Relaxed structures from a DFT study of interstitial H near the interface of amorphous HfO2 on amorphous InGaZn4O7

They can include metastable forms and reference structures, such as a clean host or a free molecule. Learned potentials proposed many of the starting structures, and made any amorphous part.

A periodic cell (Ga11HHf40In11O157Zn44, charge -1), relaxed in r2SCAN:
264
Lattice="11 0 0 0 11 0 0 0 26.5684" pbc="T T T"
O 4.384 8.605 0.155
O 10.967 7.115 0.565
O 2.935 6.477 0.674
In 1.494 2.513 0.809
O 6.776 8.954 0.916
O 9.72 9.492 0.895
Zn 0.156 10.784 1.033
Zn 7.349 7.092 1.107
O 6.175 5.535 1.323
Zn 5.916 1.778 1.409
O 1.301 4.466 1.447
Zn 2.846 8.356 1.459
O 1.849 9.952 1.51
O 5.18 10.965 1.539
In 7.99 10.499 1.587
O 10.873 1.575 2.008
Zn 4.428 6.018 1.964
Zn 3.329 0.047 2.132
Zn 10.168 7.927 2.175
O 7.812 1.429 2.32
O 2.639 1.855 2.446
Zn 5.539 9.122 2.501
O 5.433 3.209 2.596
O 8.917 4.117 2.667
Zn 6.942 4.354 2.686
Ga 9.315 2.352 2.761
O 8.43 7.246 2.781
O 4.237 7.79 2.884
Zn 1.478 5.162 3.19
O 3.459 5.401 3.597
O 0.125 6.491 3.648
O 7.049 9.941 3.578
Zn 0.998 1.825 3.689
In 3.744 3.2 3.718
O 10.261 9.163 3.914
O 3.985 10.579 3.999
In 9.055 5.704 4.114
Zn 5.787 0.229 4.359
O 1.724 3.511 4.421
O 9.968 1.868 4.504
Zn 8.216 8.688 4.457
O 7.107 4.87 4.614
Ga 3.615 7.025 4.606
O 2.19 8.345 4.56
Zn 10.144 10.932 4.718
Ga 0.406 7.943 4.761
O 5.025 2.044 5.023
O 1.271 0.292 5.078
Ga 2.736 10.022 5.152
Zn 6.37 3.344 5.439
O 8.284 7.192 5.665
O 5.051 7.365 5.711
Zn 1.053 4.681 5.892
O 10.055 4.956 5.856
Zn 9.565 3.061 6.087
Zn 6.538 6.134 6.082
O 8.898 10.375 6.099
O 2.389 6.092 6.223
O 6.01 10.828 6.364
Ga 1.181 1.349 6.627
O 0.098 7.926 6.569
O 7.773 2.408 6.707
Zn 5.363 8.972 6.742
Zn 4.678 1.283 6.756
O 5.356 4.49 6.834
Ga 7.689 0.488 6.927
O 0.464 2.995 6.907
O 3.288 9.482 6.868
In 9.47 6.573 7.325
O 2.851 1.123 7.385
Zn 3.725 5.301 7.43
Zn 10.21 9.56 7.376
Zn 2 7.675 7.525
O 0.081 0.316 7.69
O 7.626 5.529 7.943
O 6.349 8.342 8.342
In 6.59 3.649 8.379
O 5.241 2.011 8.478
Ga 2.66 10.454 8.454
O 7.701 0.268 8.738
Zn 0.64 3.883 8.701
O 10.675 5.559 8.733
O 9.403 8.386 8.749
O 2.608 4.141 8.813
O 3.496 6.915 8.79
O 1.435 9.098 8.812
Zn 3.314 2.354 9.18
Ga 0.227 0.928 9.434
Zn 4.644 8.357 9.465
Zn 5.733 0.549 9.63
In 6.735 6.454 9.589
O 4.192 10.248 9.568
O 2.03 0.766 9.814
O 10.694 2.606 9.817
In 7.71 9.345 9.803
O 5.333 4.889 9.951
In 10.951 8.945 10.326
Zn 8.268 1.367 10.412
O 7.388 3.139 10.366
In 3.273 5.512 10.368
O 10.088 10.88 10.371
Ga 10.269 5.909 10.47
O 8.418 6.12 10.869
O 6.07 7.982 10.858
O 4.077 2.073 10.992
O 0.544 7.098 11.052
O 6.91 10.993 11.085
Zn 5.588 3.337 11.286
O 8.935 8.862 11.509
In 3.3 10.972 11.516
Zn 8.377 4.29 11.675
O 10.393 4.554 11.736
Zn 10.78 2.637 11.785
O 1.551 9.783 11.912
O 2.281 4.573 11.981
O 3.697 6.907 12.005
Zn 2.052 7.95 12.181
Zn 9.393 10.642 12.237
O 9.079 1.626 12.273
Zn 2.764 2.651 12.383
Zn 8.234 7.38 12.549
O 4.698 9.726 12.504
Ga 5.144 7.943 12.585
Zn 6.334 10.774 12.928
O 1.031 1.851 12.991
O 5.179 3.97 13.051
Zn 0.574 5.437 13.055
O 3.731 0.925 13.43
Zn 3.581 5.142 13.388
O 6.491 6.982 13.432
O 8.142 4.126 13.592
Zn 1.037 10.924 13.729
O 6.549 1.591 13.764
Ga 8.262 2.292 13.847
O 1.355 7.103 13.775
O 9.519 6.693 13.861
O 10.194 10.032 13.876
Zn 6.384 5.011 14.144
Zn 10.709 8.164 14.271
O 7.145 9.583 14.257
O 2.996 3.227 14.35
O 10.949 4.309 14.641
Zn 4.044 10.279 14.619
Hf 4.828 2.252 14.658
O 4.507 8.302 14.712
O 2.161 9.768 14.908
Hf 1.206 2.784 15.036
O 3.465 5.836 15.129
O 9.291 1.55 15.17
Hf 9.283 5.309 15.348
Hf 2.535 7.649 15.426
Hf 8.713 10.371 15.362
Hf 6.476 7.881 15.504
O 0.974 0.953 15.639
O 7.277 5.961 15.666
O 5.293 3.846 15.86
O 4.751 0.735 16.024
O 0.561 8.131 16.077
O 8.458 8.399 16.096
O 8.241 3.807 16.25
O 7.506 0.51 16.53
H 1.974 6.281 16.731
O 10.174 10.129 16.675
O 1.958 3.465 16.816
Hf 1.283 10.301 16.85
Hf 3.405 4.965 16.989
O 5.253 6.547 16.995
O 5.895 9.112 17.021
O 9.833 6.089 17.121
Hf 8.748 2.09 17.2
O 2.881 8.755 17.197
Hf 6.601 4.699 17.373
Hf 10.062 8.096 17.425
Hf 5.832 0.092 17.663
O 10.289 3.569 18.046
O 1.929 0.731 18.085
Hf 4.457 7.954 18.21
O 10.135 1.104 18.338
O 7.232 2.852 18.302
O 4.825 4.214 18.37
Hf 0.935 2.362 18.525
O 0.331 9.393 18.626
O 7.681 5.81 18.732
O 3.175 6.282 18.663
O 8.754 8.673 18.932
O 7.476 0.268 19.003
O 4.698 9.909 18.966
O 5.101 1.495 19.214
Hf 9.568 5.131 19.186
O 2.24 3.799 19.368
O 0.324 6.837 19.379
Hf 9.357 10.628 19.55
O 5.639 7.465 19.864
Hf 4.168 3.253 20.025
Hf 1.847 5.671 20.186
Hf 7.183 1.977 20.29
O 8.63 3.619 20.346
Hf 7.658 7.711 20.316
Hf 1.03 8.767 20.385
O 0.577 1.98 20.513
O 2.377 10.315 20.592
Hf 4.341 10.976 20.573
O 10.883 4.671 20.784
O 8.949 1.11 20.856
O 2.642 7.585 20.924
O 8.948 6.394 20.953
O 10.842 10.325 21.045
O 3.32 1.687 21.142
O 5.885 3.42 21.08
O 3.599 4.979 21.282
O 8.326 9.517 21.304
O 6.149 0.525 21.447
Hf 9.972 2.74 21.566
Hf 4.691 7.342 21.699
Hf 1.571 0.75 21.831
O 4.715 9.432 21.892
O 10.939 7.935 22.06
O 6.708 7.971 22.195
O 1.385 5.833 22.385
Hf 10.193 5.886 22.489
O 7.861 2.531 22.679
O 5.78 5.868 22.678
Hf 6.6 10.023 22.706
O 1.684 3.12 22.894
Hf 9.913 9.858 22.871
O 10.822 1.108 22.973
Hf 6.515 4.035 22.959
O 1.508 9.709 23.008
O 10.285 3.904 23.23
Hf 2.901 4.549 23.173
O 3.636 7.309 23.424
Hf 1.601 7.676 23.385
O 8.291 5.469 23.472
O 4.62 3.425 23.622
O 8.284 10.868 23.576
O 2.442 0.906 23.752
O 8.863 8.238 23.788
Hf 7.114 7.062 24.112
O 5.719 0.583 24.251
Hf 0.48 2.455 24.488
O 0.008 6.729 24.489
O 6.085 8.891 24.527
Hf 7.747 1.488 24.654
O 10.737 9.723 24.806
Hf 4.064 1.83 24.854
Zn 9.107 4.14 24.911
O 2.496 5.636 24.867
O 7.151 3.554 24.976
Hf 1.819 10.404 24.984
O 9.519 2.084 25.153
O 2.141 8.396 25.245
O 5.611 6.114 25.29
O 2.373 2.913 25.502
Hf 3.912 7.143 25.491
Hf 9.874 8.086 25.639
O 10.965 4.11 25.741
O 3.648 0.004 25.803
O 8.209 6.989 25.926
O 0.83 0.886 26.047
Hf 5.555 10.164 26.073
O 7.265 0.397 26.338
Zn 5.887 4.383 26.269
O 5.058 2.602 26.402
Hf 1.089 5.647 26.377

A periodic cell (Ga11HHf40In11O157Zn44, charge -1), relaxed in r2SCAN:
264
Lattice="11 0 0 0 11 0 0 0 26.5684" pbc="T T T"
O 4.383 8.591 0.137
O 10.941 7.102 0.571
O 2.933 6.454 0.666
In 1.455 2.515 0.835
O 6.757 8.94 0.927
O 9.698 9.476 0.9
Zn 0.119 10.781 1.046
Zn 7.329 7.082 1.117
O 6.161 5.525 1.326
Zn 5.898 1.763 1.431
Zn 2.841 8.346 1.447
O 1.852 9.954 1.389
O 1.264 4.469 1.469
O 5.165 10.95 1.528
In 7.966 10.482 1.608
O 10.84 1.561 2.023
Zn 4.415 6.002 1.97
Zn 3.309 0.038 2.113
Zn 10.141 7.908 2.191
O 7.788 1.418 2.321
O 2.613 1.836 2.449
Zn 5.509 9.109 2.512
O 5.401 3.202 2.593
O 8.886 4.11 2.673
Zn 6.911 4.341 2.7
Ga 9.283 2.345 2.779
O 8.4 7.239 2.79
O 4.196 7.78 2.875
Zn 1.456 5.162 3.211
O 3.442 5.378 3.578
O 7.012 9.933 3.589
Zn 0.971 1.808 3.698
In 3.718 3.184 3.724
O 0.091 6.492 3.654
O 10.228 9.161 3.923
O 3.945 10.576 3.986
In 9.019 5.697 4.122
Zn 5.745 0.204 4.392
O 1.694 3.491 4.414
O 9.929 1.863 4.518
O 2.155 8.358 4.543
Zn 8.18 8.691 4.482
O 7.074 4.86 4.622
Ga 3.558 7 4.612
Zn 10.106 10.93 4.731
Ga 0.381 7.941 4.77
O 5.001 2.035 5.031
O 1.233 0.285 5.078
Ga 2.708 10.025 5.158
Zn 6.349 3.333 5.464
O 8.248 7.187 5.674
O 5.018 7.365 5.684
Zn 1.006 4.666 5.871
O 10.011 4.947 5.862
Zn 9.525 3.049 6.108
O 2.347 6.073 6.112
Zn 6.492 6.13 6.08
O 8.845 10.369 6.1
O 5.957 10.815 6.39
Ga 1.151 1.347 6.627
O 0.077 7.935 6.581
O 7.736 2.395 6.729
Zn 4.647 1.296 6.775
O 5.326 4.471 6.842
Zn 5.276 8.94 6.796
Ga 7.637 0.475 6.943
O 0.433 2.997 6.904
O 3.239 9.486 6.879
In 9.434 6.572 7.328
O 2.819 1.118 7.372
Zn 3.681 5.302 7.365
Zn 10.168 9.573 7.371
Zn 1.969 7.694 7.51
O 0.029 0.334 7.686
O 7.588 5.528 7.952
In 6.541 3.662 8.416
O 6.221 8.337 8.405
O 5.191 2.029 8.505
Ga 2.64 10.478 8.484
O 3.445 6.86 8.59
Zn 0.618 3.899 8.691
O 10.668 5.585 8.721
O 9.329 8.403 8.733
O 7.638 0.259 8.757
O 2.572 4.145 8.839
O 1.4 9.132 8.829
Zn 3.281 2.372 9.219
Ga 0.214 0.962 9.425
Zn 5.708 0.551 9.628
In 6.717 6.477 9.592
Zn 4.5 8.317 9.565
O 4.165 10.273 9.61
O 2.015 0.816 9.81
O 10.658 2.636 9.808
In 7.64 9.353 9.84
O 5.308 4.928 10.029
In 3.226 5.591 10.326
In 10.867 8.976 10.277
Zn 8.239 1.356 10.443
O 7.356 3.137 10.393
O 10.051 10.937 10.358
Ga 10.271 5.928 10.463
O 8.429 6.111 10.865
O 6.235 7.994 10.927
O 4.05 2.117 11.049
O 0.487 7.161 11.049
O 6.856 0.018 11.124
O 3.627 7.515 11.205
Zn 5.558 3.382 11.358
O 8.964 8.918 11.501
Zn 8.432 4.271 11.636
In 3.345 10.993 11.576
O 10.46 4.583 11.73
Zn 10.777 2.655 11.769
O 1.53 9.941 11.959
O 2.397 4.738 12.079
Zn 2.012 8.07 12.075
O 9.088 1.641 12.292
Zn 9.46 10.674 12.256
Zn 2.752 2.768 12.377
Zn 8.285 7.429 12.52
Ga 5.09 7.841 12.474
O 4.694 9.667 12.648
O 1.048 1.909 12.978
Zn 0.634 5.502 13.049
Zn 6.355 10.733 12.974
O 5.256 3.906 13.207
H 4.259 6.507 13.259
O 6.574 7.1 13.439
O 3.77 0.946 13.494
O 8.207 4.133 13.564
Zn 3.581 5.102 13.748
O 1.473 7.202 13.7
Zn 1.059 10.93 13.724
O 6.59 1.561 13.859
Ga 8.279 2.299 13.874
Zn 6.495 5.161 13.928
O 9.574 6.706 13.853
O 10.218 10.018 13.893
Zn 10.78 8.158 14.292
O 7.177 9.614 14.34
O 2.987 3.256 14.369
O 10.972 4.335 14.638
Hf 4.853 2.247 14.693
Zn 4.1 10.283 14.66
O 2.182 9.782 14.926
Hf 1.169 2.756 15.001
O 4.533 8.318 14.963
O 9.338 1.565 15.19
Hf 9.291 5.306 15.32
Hf 2.596 7.741 15.416
Hf 8.765 10.359 15.394
Hf 6.528 7.886 15.531
O 0.993 0.92 15.622
O 2.993 5.775 15.591
O 7.269 5.923 15.606
O 4.801 0.706 16.068
O 5.085 3.789 16.079
O 0.639 7.949 16.119
O 8.509 8.367 16.122
O 8.218 3.8 16.238
O 7.581 0.485 16.597
O 10.274 10.031 16.641
O 1.866 3.319 16.835
Hf 1.325 10.295 16.874
O 9.821 6.037 17.125
O 5.385 6.538 17.053
O 5.975 9.096 17.108
Hf 8.768 2.11 17.219
Hf 3.393 4.66 17.219
O 2.87 8.754 17.237
Hf 6.605 4.733 17.371
Hf 10.114 8.043 17.453
Hf 5.875 0.07 17.698
O 1.962 0.7 18.108
O 10.274 3.532 18.079
Hf 4.49 7.939 18.181
O 10.157 1.045 18.322
O 7.265 2.848 18.335
Hf 0.922 2.304 18.529
O 3.018 6.243 18.462
O 4.928 4.266 18.559
O 0.352 9.374 18.65
O 7.695 5.829 18.763
O 8.778 8.648 18.94
O 4.694 9.894 18.976
O 7.482 0.246 19.066
O 2.333 3.798 19.245
Hf 9.582 5.123 19.195
O 5.11 1.491 19.25
O 0.283 6.807 19.34
Hf 9.36 10.6 19.578
O 5.613 7.424 19.852
Hf 4.204 3.219 20.12
Hf 1.839 5.662 20.146
Hf 7.212 1.976 20.323
Hf 7.657 7.663 20.287
O 8.652 3.628 20.392
Hf 1.06 8.766 20.393
O 0.633 1.982 20.53
O 2.392 10.298 20.613
Hf 4.357 10.957 20.586
O 10.938 4.654 20.764
O 2.694 7.551 20.772
O 8.986 1.113 20.864
O 8.971 6.386 20.965
O 5.91 3.398 21.142
O 10.869 10.325 21.067
O 3.338 1.654 21.214
O 3.574 4.97 21.254
O 8.348 9.499 21.31
O 6.165 0.505 21.461
Hf 10.014 2.734 21.576
Hf 4.69 7.343 21.695
Hf 1.581 0.717 21.87
O 4.719 9.416 21.905
O 10.955 7.948 22.072
O 6.715 7.95 22.168
O 1.391 5.873 22.367
Hf 10.203 5.88 22.501
O 7.861 2.515 22.702
O 5.758 5.859 22.673
Hf 6.616 10.003 22.707
O 1.704 3.164 22.926
Hf 9.904 9.844 22.872
O 10.824 1.12 22.968
Hf 6.538 4.038 23.003
O 1.57 9.705 23.048
O 10.295 3.915 23.227
Hf 2.917 4.593 23.174
O 3.595 7.29 23.406
Hf 1.565 7.678 23.447
O 8.278 5.454 23.477
O 4.616 3.443 23.646
O 8.288 10.854 23.583
O 2.367 0.942 23.816
O 8.854 8.224 23.787
Hf 7.107 7.054 24.108
O 5.721 0.58 24.259
Hf 0.513 2.437 24.5
O 10.973 6.707 24.499
O 6.081 8.875 24.515
Hf 7.753 1.474 24.666
O 10.742 9.69 24.799
Hf 4.059 1.842 24.867
Zn 9.125 4.114 24.921
O 2.463 5.642 24.868
O 7.167 3.543 25.005
O 9.533 2.072 25.142
Hf 1.822 10.394 25.051
O 5.6 6.09 25.277
O 2.122 8.369 25.292
Hf 3.905 7.126 25.489
O 2.383 2.907 25.559
Hf 9.848 8.08 25.657
O 10.974 4.089 25.75
O 3.659 10.997 25.793
O 8.183 6.987 25.928
O 0.806 0.882 26.066
Hf 5.559 10.155 26.069
O 7.279 0.364 26.337
Zn 5.889 4.37 26.285
O 5.075 2.584 26.405
Hf 1.077 5.639 26.398

A periodic cell (Ga11HHf40In11O157Zn44, charge -1), relaxed in r2SCAN:
264
Lattice="11 0 0 0 11 0 0 0 26.5684" pbc="T T T"
O 4.337 8.617 0.143
O 10.903 7.111 0.556
O 2.891 6.476 0.677
In 1.436 2.514 0.832
O 6.732 8.971 0.912
O 9.672 9.495 0.89
Zn 7.297 7.111 1.107
Zn 0.105 10.789 1.061
O 6.145 5.549 1.317
Zn 5.886 1.779 1.389
O 1.238 4.469 1.464
Zn 2.809 8.364 1.468
O 1.815 9.965 1.473
O 5.13 10.973 1.524
In 7.949 10.513 1.584
O 10.836 1.568 2.03
Zn 4.402 6.031 1.953
Zn 3.285 0.059 2.135
Zn 10.143 7.935 2.172
O 7.775 1.435 2.33
O 2.598 1.861 2.454
O 5.406 3.228 2.549
Zn 5.494 9.154 2.503
O 8.905 4.129 2.616
Zn 6.924 4.362 2.673
Ga 9.279 2.363 2.764
O 8.4 7.245 2.759
O 4.208 7.807 2.863
Zn 1.469 5.187 3.195
O 3.447 5.411 3.573
O 0.11 6.532 3.613
O 7.017 9.951 3.583
Zn 0.964 1.838 3.721
In 3.733 3.214 3.692
O 10.208 9.188 3.903
O 3.964 10.625 3.997
In 9.069 5.695 4.083
Zn 5.775 0.259 4.373
O 1.72 3.525 4.411
Zn 8.172 8.635 4.372
O 9.92 1.894 4.508
O 2.168 8.391 4.489
O 7.136 4.861 4.588
Ga 3.591 7.045 4.594
Ga 0.393 7.984 4.733
Zn 10.072 10.952 4.715
O 5.035 2.082 4.993
O 1.2 0.28 5.088
Ga 2.713 10.049 5.143
Zn 6.389 3.362 5.451
O 8.319 7.195 5.62
O 5.086 7.381 5.639
O 10.086 4.969 5.823
Zn 1.075 4.683 5.884
Zn 9.543 3.088 6.103
O 2.41 6.145 6.122
Zn 6.576 6.147 6.064
O 8.927 10.457 6.192
O 5.997 10.884 6.385
O 0.136 7.96 6.546
Ga 1.129 1.328 6.652
Zn 4.632 1.374 6.727
Zn 5.428 8.986 6.658
O 7.76 2.418 6.759
O 5.402 4.533 6.796
O 3.323 9.426 6.808
O 0.436 2.99 6.883
Ga 7.671 0.511 6.991
O 2.823 1.041 7.293
Zn 3.751 5.33 7.316
In 9.517 6.588 7.286
Zn 10.286 9.607 7.373
Zn 2.067 7.706 7.472
O 0.107 0.349 7.823
O 7.704 5.501 7.859
O 6.485 8.303 8.225
O 5.091 2.129 8.45
In 6.572 3.666 8.398
Ga 2.763 10.452 8.395
Zn 0.678 3.905 8.649
O 2.617 4.239 8.6
O 10.657 5.535 8.72
O 3.551 6.891 8.716
O 9.473 8.4 8.694
O 7.572 0.255 8.831
O 1.513 9.134 8.768
Zn 4.759 8.284 9.25
Zn 3.285 2.496 9.267
O 4.301 10.146 9.444
Zn 5.724 0.577 9.477
In 6.897 6.424 9.524
Ga 0.4 0.92 9.569
O 2.268 0.825 9.844
In 7.826 9.288 9.785
O 10.995 2.636 9.926
O 5.48 4.929 9.923
O 7.377 3.13 10.328
In 3.435 5.425 10.28
In 0.062 8.885 10.271
Ga 10.382 5.876 10.487
O 10.305 10.846 10.517
Zn 8.127 1.381 10.585
O 6.174 7.993 10.725
O 8.501 5.993 10.856
O 0.775 7.023 10.899
O 3.365 3.423 11.067
O 5.215 1.235 11.206
Zn 5.445 3.219 11.366
O 9.204 8.572 11.405
O 7.553 10.71 11.403
In 3.531 10.907 11.442
Zn 8.49 4.139 11.65
O 10.535 4.615 11.831
Zn 10.867 2.683 11.869
O 1.754 9.784 11.877
O 3.78 6.794 11.955
Zn 2.166 7.888 12.066
Zn 9.29 10.414 12.193
O 9.069 1.996 12.256
Ga 5.25 7.906 12.356
Zn 8.36 7.233 12.491
Zn 2.731 2.498 12.585
O 4.783 9.654 12.564
H 1.976 5.01 12.794
Zn 6.26 10.994 12.826
O 0.97 1.801 13.212
O 5.093 4.06 13.202
Zn 0.439 5.646 13.296
O 3.74 0.963 13.438
O 6.556 7.096 13.375
Zn 1.073 10.794 13.49
O 8.151 4.264 13.619
Zn 3.403 5.084 13.664
O 1.36 7.45 13.743
O 10.183 10.111 13.837
O 6.561 1.705 13.872
Ga 8.27 2.419 13.888
O 9.633 6.705 13.894
Zn 6.42 5.157 14.006
O 7.106 9.714 14.341
Zn 10.673 8.284 14.391
O 2.932 3.192 14.469
Hf 4.832 2.32 14.749
Zn 4.049 10.351 14.661
O 10.861 4.361 14.813
O 4.454 8.384 14.86
O 2.053 10.052 15.042
Hf 1.074 2.827 15.143
O 9.267 1.607 15.194
Hf 9.185 5.377 15.421
O 3.052 5.925 15.425
Hf 2.507 7.87 15.405
Hf 8.727 10.453 15.369
Hf 6.5 8.029 15.459
O 7.186 6.037 15.644
O 5.121 3.858 16.041
O 4.764 0.751 16.057
O 8.491 8.421 16.067
O 0.593 7.884 16.169
O 0.729 1.333 16.318
O 8.147 3.853 16.277
O 7.561 0.496 16.646
O 10.283 10.054 16.56
O 1.898 3.576 16.875
Hf 1.294 10.43 17.033
O 5.208 6.485 17.088
O 5.902 9.099 17.075
Hf 3.441 4.877 17.151
O 9.715 6.099 17.219
O 2.833 8.854 17.228
Hf 8.753 2.148 17.251
Hf 6.555 4.761 17.423
Hf 10.068 8.112 17.465
Hf 5.834 0.105 17.728
O 10.217 3.556 18.096
Hf 4.422 7.97 18.189
O 2.081 0.708 18.328
O 10.07 1.038 18.381
Hf 0.932 2.323 18.418
O 7.221 2.858 18.351
O 4.849 4.265 18.535
O 2.924 6.32 18.458
O 0.3 9.429 18.654
O 7.601 5.857 18.809
O 8.707 8.682 18.937
O 4.677 9.911 18.978
O 7.387 0.252 19.115
O 5.05 1.511 19.246
Hf 9.507 5.147 19.228
O 2.23 3.802 19.338
O 0.244 6.877 19.387
Hf 9.274 10.632 19.623
O 5.543 7.449 19.852
Hf 4.109 3.229 20.105
Hf 1.762 5.662 20.176
Hf 7.588 7.69 20.296
Hf 7.133 2.001 20.362
O 8.589 3.652 20.409
Hf 0.984 8.755 20.413
O 0.563 1.989 20.484
O 2.334 10.282 20.645
Hf 4.28 10.971 20.584
O 10.871 4.694 20.769
O 2.624 7.565 20.809
O 8.905 1.138 20.906
O 8.91 6.42 20.971
O 5.824 3.432 21.134
O 10.799 10.331 21.076
O 3.28 1.668 21.218
O 3.524 5.012 21.26
O 8.273 9.518 21.324
O 6.075 0.53 21.48
Hf 9.992 2.749 21.547
Hf 4.62 7.35 21.699
Hf 1.509 0.741 21.833
O 4.658 9.428 21.9
O 10.89 7.957 22.085
O 6.65 7.964 22.172
O 1.328 5.879 22.377
Hf 10.13 5.9 22.52
O 7.744 2.515 22.703
O 5.692 5.88 22.686
Hf 6.543 10.02 22.712
O 1.636 3.185 22.911
Hf 9.842 9.856 22.884
O 10.766 1.145 22.955
Hf 6.46 4.055 23.004
O 1.494 9.71 23.048
O 10.226 3.923 23.216
Hf 2.857 4.607 23.176
O 3.543 7.316 23.418
Hf 1.513 7.689 23.449
O 8.215 5.469 23.476
O 4.551 3.454 23.642
O 8.222 10.861 23.594
O 2.307 0.958 23.794
O 8.801 8.229 23.784
Hf 7.045 7.069 24.11
O 5.657 0.585 24.265
Hf 0.45 2.454 24.491
O 10.918 6.719 24.495
O 6.026 8.892 24.519
Hf 7.691 1.5 24.65
O 10.677 9.712 24.802
Hf 3.994 1.849 24.856
Zn 9.063 4.132 24.923
O 2.414 5.66 24.871
O 7.109 3.567 25.008
Hf 1.76 10.413 25.024
O 9.473 2.085 25.132
O 5.542 6.112 25.285
O 2.065 8.393 25.295
O 2.32 2.928 25.541
Hf 3.851 7.153 25.498
O 10.912 4.109 25.741
Hf 9.8 8.089 25.652
O 3.592 0.012 25.792
O 8.137 6.996 25.919
O 0.759 0.892 26.063
Hf 5.503 10.181 26.068
O 7.208 0.42 26.348
Zn 5.832 4.387 26.29
O 5.003 2.604 26.39
Hf 1.032 5.639 26.399
